Relaxed structures: InAs/GaP0.125Sb0.875 on InP(001)

Each layer is strained to the substrate's lattice, and an alloy is one quasirandom cell.

A superlattice of the two layers (As24Ga24In24P4Sb20), relaxed in r2SCAN:
96
Lattice="8.3226 0 0 0 8.3226 0 0 0 37.3663" pbc="T T T"
In 4.111 4.023 0.636
In 4.155 0.118 0.702
In 0.046 4.152 0.801
In 8.314 0.01 0.872
As 6.196 4.134 2.264
As 2.123 0.026 2.36
As 6.186 0.029 2.357
As 2.13 4.128 2.354
In 6.235 2.109 3.932
In 2.122 6.239 3.906
In 6.196 6.216 3.875
In 2.085 2.077 3.969
As 8.313 6.234 5.44
As 4.17 2.086 5.535
As 8.312 2.084 5.517
As 4.168 6.234 5.525
In -0.001 4.182 7.074
In 4.161 4.161 7.112
In 4.166 8.32 7.103
In 8.319 8.299 7.067
As 2.07 4.165 8.674
As 6.252 4.165 8.672
As 2.072 8.317 8.673
As 6.252 8.316 8.672
In 2.078 2.083 10.259
In 6.247 2.08 10.25
In 2.081 6.236 10.265
In 6.246 6.24 10.256
As 4.169 2.088 11.843
As 8.318 2.09 11.842
As 4.169 6.231 11.841
As 8.319 6.231 11.843
In 4.19 4.165 13.448
In 8.299 4.161 13.442
In 0.001 8.321 13.405
In 4.165 8.316 13.413
As 2.079 4.171 14.991
As 2.077 8.312 14.981
As 6.25 8.313 14.993
As 6.25 4.168 15.081
In 2.087 2.078 16.541
In 6.247 2.034 16.614
In 2.059 6.244 16.579
In 6.266 6.288 16.644
As 0.041 2.047 18.174
As 4.132 2.048 18.166
As 4.131 6.282 18.174
As 0.035 6.274 18.257
Ga 4.154 4.165 19.449
Ga 0.015 4.119 19.519
Ga 4.036 0.005 19.597
Ga 0.149 0.047 19.653
Sb 6.212 4.12 21.047
P 2.122 0.043 21.058
Sb 6.224 0.033 21.063
Sb 2.116 4.146 21.057
Ga 2.095 6.4 22.424
Ga 6.243 6.237 22.547
Ga 2.208 1.958 22.556
Ga 6.084 2.074 22.686
P 4.123 2.049 24.057
Sb 0.013 2.058 24.06
Sb 0.035 6.267 24.052
Sb 4.137 6.254 24.055
Ga 4.157 0.134 25.501
Ga 4.132 4.007 25.478
Ga 8.32 0.002 25.642
Ga 0.019 4.16 25.604
Sb 2.111 0.02 27.141
Sb 6.206 0.025 27.139
Sb 2.108 4.137 27.142
Sb 6.211 4.138 27.14
Ga 2.083 2.079 28.723
Ga 2.106 6.241 28.694
Ga 6.217 6.266 28.722
Ga 6.242 2.059 28.757
Sb 0.025 2.055 30.304
Sb 4.14 2.055 30.309
Sb 0.022 6.275 30.302
Sb 4.14 6.276 30.31
Ga 8.322 4.146 31.838
Ga 4.16 4.166 31.816
Ga 4.03 0.006 31.944
Ga 0.151 0.03 31.967
P 2.111 0.041 33.384
Sb 6.231 0.026 33.394
Sb 6.221 4.126 33.399
Sb 2.097 4.155 33.387
Ga 2.083 6.408 34.761
Ga 2.194 1.956 34.887
Ga 6.257 6.242 34.904
Ga 6.085 2.067 35.031
Sb 0.015 2.046 36.391
P 4.108 2.037 36.363
Sb 0.048 6.278 36.401
Sb 4.129 6.265 36.374
